Relaxed point defects in YSi3 (I4/mmm)

Each is one defect in a periodic cell, named by the atoms that it adds and removes. Nearby atoms may have rearranged, and its site needn't be the most stable one. Unless it was free, the lattice is the bulk crystal's, which may come from another functional.

One interstitial Se atom (SeSi48Y16), relaxed in r2SCAN with the lattice free:
65
Lattice="-7.316 7.316 0.0122 -7.3101 -0.0123 -10.8171 -14.6267 -14.663 -21.6465" pbc="T T T"
Si -20.406 -13.162 -28.361
Si -23.192 -8.701 -28.239
Si -20.663 -11.012 -27.057
Si -25.552 -6.117 -27.031
Si -20.501 -8.788 -25.772
Si -23.312 -8.722 -25.827
Si -23.284 -6.005 -25.807
Y -18.263 -11.026 -25.14
Y -21.944 -3.733 -24.312
Y -21.926 -7.364 -23.488
Si -19.77 -9.519 -22.953
Si -16.85 -9.606 -22.921
Si -16.9 -12.389 -22.818
Si -19.663 -5.106 -22.84
Si -19.493 -7.3 -21.708
Si -16.992 -7.344 -21.727
Si -21.899 -2.432 -21.693
Si -21.933 -4.951 -21.631
Si -16.873 -9.647 -20.499
Si -16.936 -5.031 -20.529
Si -19.609 -2.357 -20.474
Si -19.631 -5.021 -20.427
Y -14.604 -7.363 -19.874
Y -14.629 -10.943 -18.96
Y -18.117 -7.252 -18.977
Y -14.715 -3.85 -18.977
Y -18.339 -0.022 -18.948
Y -18.294 -3.673 -18.088
Si -16.133 -1.554 -17.532
Si -13.277 -8.69 -17.405
Si -13.278 -6.084 -17.422
Si -15.927 -6.04 -17.386
Si -13.391 -3.797 -16.16
Si -15.862 -3.725 -16.214
Si -18.283 -1.298 -16.228
Si -18.257 1.221 -16.231
Si -13.05 -1.595 -15.069
Si -15.981 1.337 -15.063
Si -13.258 -5.965 -15.01
Si -16.112 -1.527 -14.977
Y -10.95 -3.694 -14.337
Y -10.954 -7.326 -13.579
Y -14.603 -0.041 -12.796
Si -9.575 -5.069 -12.099
Si -12.36 -2.284 -12.068
Si -12.367 2.211 -12.092
Si -9.551 -2.292 -12.023
Si -12.224 -0.055 -10.876
Si -14.629 2.354 -10.898
Si -14.672 4.855 -10.879
Si -9.706 -0.022 -10.814
Si -11.931 4.609 -9.881
Si -12.325 2.235 -9.67
Si -9.635 -2.323 -9.61
Si -9.576 2.254 -9.576
Y -7.382 0.06 -8.905
Se -5.537 -1.785 -7.929
Y -10.941 3.619 -7.187
Si -8.789 1.467 -6.734
Si -7.124 -0.198 -5.61
Si -8.555 3.625 -5.414
Si -10.853 6.075 -5.331
Si -5.808 1.48 -4.159
Y -3.613 0.001 -2.677
Y -7.324 3.638 -2.749
